Relaxed crystal structures

KMnH3 (P63/mmc), relaxed in r2SCAN:
{"group": "P6_3/mmc", "cell": {"a": 5.821, "c": 4.932}, "sites": [["K", "2c", "1/3", "2/3", 0.25], ["Mn", "2a", 0, 0, 0], ["H", "6h", 0.8666, 0.7332, 0.25]]}

MnPd3H (Pm-3m), relaxed in r2SCAN:
{"group": "Pm-3m", "cell": {"a": 3.963}, "sites": [["Mn", "1a", 0, 0, 0], ["Pd", "3c", 0, 0.5, 0.5], ["H", "1b", 0.5, 0.5, 0.5]]}

NaMnH3 (Pm-3m), relaxed in r2SCAN:
{"group": "Pm-3m", "cell": {"a": 3.666}, "sites": [["Na", "1a", 0, 0, 0], ["Mn", "1b", 0.5, 0.5, 0.5], ["H", "3c", 0, 0.5, 0.5]]}

LiMnH3 (R3c), relaxed in r2SCAN:
{"group": "R3c", "cell": {"a": 4.872, "c": 12.773}, "sites": [["Li", "6a", 0, 0, 0.28], ["Mn", "6a", 0, 0, -0.0033], ["H", "18b", 0.3853, 0.0306, 0.2259]]}

MnRhH3 (R-3c), relaxed in r2SCAN:
{"group": "R-3c", "cell": {"a": 4.847, "c": 11.802}, "sites": [["Mn", "6a", 0, 0, 0.25], ["Rh", "6b", 0, 0, 0], ["H", "18e", 0.4188, 0, 0.25]]}

MnRuH3 (R-3c), relaxed in r2SCAN:
{"group": "R-3c", "cell": {"a": 4.839, "c": 11.651}, "sites": [["Mn", "6a", 0, 0, 0.25], ["Ru", "6b", 0, 0, 0], ["H", "18e", 0.4186, 0, 0.25]]}

MnPdH3 (C2/c), relaxed in r2SCAN:
{"group": "C2/c", "cell": {"a": 8.262, "b": 5.047, "c": 5.035, "beta": 127.26}, "sites": [["Mn", "4e", 0, 0.2432, 0.25], ["Pd", "4c", 0.25, 0.25, 0], ["H", "4e", 0, 0.8605, 0.25], ["H", "8f", 0.2249, 0.4123, 0.6379]]}

LiMnH3 (Pm-3m), relaxed in r2SCAN:
{"group": "Pm-3m", "cell": {"a": 3.451}, "sites": [["Li", "1a", 0, 0, 0], ["Mn", "1b", 0.5, 0.5, 0.5], ["H", "3c", 0, 0.5, 0.5]]}

MgMnH3 (Pm-3m), relaxed in r2SCAN:
{"group": "Pm-3m", "cell": {"a": 3.294}, "sites": [["Mg", "1a", 0, 0, 0], ["Mn", "1b", 0.5, 0.5, 0.5], ["H", "3c", 0, 0.5, 0.5]]}

NaMnH3 (P4/mmm), relaxed in r2SCANh:
{"group": "P4/mmm", "cell": {"a": 3.683, "c": 3.873}, "sites": [["Na", "1a", 0, 0, 0], ["Mn", "1d", 0.5, 0.5, 0.5], ["H", "1c", 0.5, 0.5, 0], ["H", "2e", 0, 0.5, 0.5]]}

NaMnH3 (R-3m), relaxed in r2SCAN:
{"group": "R-3m", "cell": {"a": 5.29, "c": 20.541}, "sites": [["Na", "3a", 0, 0, 0], ["Na", "6c", 0, 0, 0.2055], ["Mn", "3b", 0, 0, 0.5], ["Mn", "6c", 0, 0, 0.3796], ["H", "9e", 0.5, 0, 0], ["H", "18h", 0.1888, 0.8112, 0.1164]]}

NaMnH3 (C2/m), relaxed in r2SCAN:
{"group": "C2/m", "cell": {"a": 9.186, "b": 5.272, "c": 9.3, "beta": 111.84}, "sites": [["Na", "4i", 0.1325, 0, 0.3997], ["Na", "4i", 0.2673, 0, 0.8273], ["Mn", "2a", 0, 0, 0], ["Mn", "2d", 0, 0.5, 0.5], ["Mn", "4i", 0.4191, 0, 0.2109], ["H", "4i", 0.2226, 0, 0.0652], ["H", "4i", 0.3787, 0, 0.5961], ["H", "8j", 0.0174, 0.2446, 0.1509], ["H", "8j", 0.1045, 0.2832, 0.63]]}
